Relaxed crystal structures

Sr2ZnMoO6 (I4/m), relaxed in r2SCANh:
{"group": "I4/m", "cell": {"a": 5.549, "c": 7.998}, "sites": [["Sr", "4d", 0, 0.5, 0.25], ["Zn", "2a", 0, 0, 0], ["Mo", "2b", 0, 0, 0.5], ["O", "4e", 0, 0, 0.2612], ["O", "8h", 0.2199, 0.302, 0]]}

Sr2ZnWO6 (I4/m), relaxed in r2SCANh:
{"group": "I4/m", "cell": {"a": 5.563, "c": 8.014}, "sites": [["Sr", "4d", 0, 0.5, 0.25], ["Zn", "2a", 0, 0, 0], ["W", "2b", 0, 0, 0.5], ["O", "4e", 0, 0, 0.2612], ["O", "8h", 0.2194, 0.3025, 0]]}

Ba2SrWO6 (I4/m), relaxed in r2SCANh:
{"group": "I4/m", "cell": {"a": 6.017, "c": 8.682}, "sites": [["Ba", "4d", 0, 0.5, 0.25], ["Sr", "2a", 0, 0, 0], ["W", "2b", 0, 0, 0.5], ["O", "4e", 0, 0, 0.2782], ["O", "8h", 0.2278, 0.3335, 0]]}

SrPb2WO6 (I4/m), relaxed in r2SCANh:
{"group": "I4/m", "cell": {"a": 5.889, "c": 8.59}, "sites": [["Pb", "4d", 0, 0.5, 0.25], ["Sr", "2a", 0, 0, 0], ["W", "2b", 0, 0, 0.5], ["O", "4e", 0, 0, 0.2767], ["O", "8h", 0.2059, 0.3597, 0]]}

Sr2HfGeO6 (I4/m), relaxed in r2SCANh:
{"group": "I4/m", "cell": {"a": 5.559, "c": 7.901}, "sites": [["Sr", "4d", 0, 0.5, 0.25], ["Hf", "2a", 0, 0, 0], ["Ge", "2b", 0, 0, 0.5], ["O", "4e", 0, 0, 0.2603], ["O", "8h", 0.2375, 0.2836, 0]]}

Sr2InTaO6 (I4/m), relaxed in r2SCANh:
{"group": "I4/m", "cell": {"a": 5.693, "c": 8.227}, "sites": [["Sr", "4d", 0, 0.5, 0.25], ["In", "2a", 0, 0, 0], ["Ta", "2b", 0, 0, 0.5], ["O", "4e", 0, 0, 0.2595], ["O", "8h", 0.2066, 0.314, 0]]}

TlSr2TaO6 (I4/m), relaxed in r2SCANh:
{"group": "I4/m", "cell": {"a": 5.757, "c": 8.378}, "sites": [["Sr", "4d", 0, 0.5, 0.25], ["Tl", "2a", 0, 0, 0], ["Ta", "2b", 0, 0, 0.5], ["O", "4e", 0, 0, 0.2641], ["O", "8h", 0.2018, 0.3293, 0]]}

Sr2AuTaO6 (I4/m), relaxed in r2SCANh:
{"group": "I4/m", "cell": {"a": 5.393, "c": 9.337}, "sites": [["Sr", "4d", 0, 0.5, 0.25], ["Au", "2a", 0, 0, 0], ["Ta", "2b", 0, 0, 0.5], ["O", "4e", 0, 0, 0.2897], ["O", "8h", 0.1832, 0.3163, 0]]}

TlSr2TaO6 (C2/m), relaxed in r2SCANh:
{"group": "I2/m", "cell": {"a": 5.854, "b": 5.801, "c": 8.191, "beta": 90.72}, "sites": [["Sr", "4i", 0.5127, 0, 0.2488], ["Tl", "2a", 0, 0, 0], ["Ta", "2c", 0, 0, 0.5], ["O", "4i", 0.09, 0, 0.2676], ["O", "8j", 0.2675, 0.2616, 0.9491]]}

TlSr2TaO6 (R-3), relaxed in r2SCANh:
{"group": "R-3", "cell": {"a": 5.861, "c": 14.042}, "sites": [["Sr", "6c", 0, 0, 0.2534], ["Tl", "3a", 0, 0, 0], ["Ta", "3b", 0, 0, 0.5], ["O", "18f", 0.1037, 0.3585, 0.0862]]}
